Relaxed structures from a DFT study of the aqueous cleavage of the Si-O bond of SiH3-OH by HF with H3O⁺; 3 further explicit waters, its parts already together

They can include metastable forms and fragments. Learned potentials proposed many of the starting structures.

The reactants' complex (1 F, 14 H, 5 O and 1 Si atoms, charge +1, singlet), relaxed in B3LYP-D4 in a continuum of water:
21
pbc="F F F"
Si 0.456 1.974 2.724
O 0.107 0.922 1.478
F -1.072 -1.444 1.613
O 1.764 -1.446 -1.279
O -0.884 -2.098 -0.677
O 0.605 0.879 -1.028
O -1.703 0.199 -2.04
H -0.791 2.41 3.396
H 1.348 1.324 3.714
H 1.135 3.123 2.088
H -0.349 0.057 1.64
H -2.478 0.687 -1.715
H 2.151 -1.669 -2.142
H 2.453 -1.646 -0.624
H -0.998 -1.745 0.609
H 0.072 -2.032 -0.905
H -1.306 -1.381 -1.206
H 0.428 0.96 -0.021
H 1.139 0.026 -1.153
H -1.784 0.195 -3.008
H -0.294 0.706 -1.464

The products' complex (1 F, 14 H, 5 O and 1 Si atoms, charge +1, singlet), relaxed in B3LYP-D4 in a continuum of water:
21
pbc="F F F"
Si -0.509 -2.46 0.291
O -0.004 -0.619 -1.431
F -0.818 -3.612 1.436
O -0.37 2.535 0.429
O 2.348 -0.335 1.972
O 1.559 0.958 -0.117
O -2.082 1.142 -1.252
H -1.514 -2.741 -0.75
H 0.884 -2.737 -0.104
H -0.71 -1.196 1.021
H -0.799 -0.033 -1.508
H 0.844 1.655 0.147
H 1.865 0.47 0.727
H -1.065 2.149 -0.157
H -0.255 3.451 0.13
H 1.622 -0.499 2.597
H 3.021 0.138 2.487
H 1.052 0.289 -0.695
H 0.208 -0.921 -2.329
H -2.396 1.598 -2.049
H -2.88 0.767 -0.845

An intermediate (1 F, 14 H, 5 O and 1 Si atoms, charge +1, singlet), relaxed in B3LYP-D4 in a continuum of water:
21
pbc="F F F"
Si -2.028 0.474 1.442
O -0.135 1.558 1.001
F -3.479 -0.303 1.806
O 2.012 -0.208 1.346
O 1.479 -0.649 -1.17
O -0.147 -2.619 -1.237
O 0.195 1.541 -1.78
H -1.459 -0.541 0.533
H -1.471 0.553 2.806
H -2.582 1.698 0.832
H -0.042 1.695 0.032
H 1.731 -0.518 -0.196
H 2.907 0.112 1.547
H 0.645 1.01 1.242
H 1.865 -0.963 1.939
H 0.988 0.188 -1.465
H 0.818 -1.439 -1.219
H -0.428 -2.861 -2.135
H -0.965 -2.371 -0.774
H -0.615 1.423 -2.304
H 0.711 2.221 -2.243
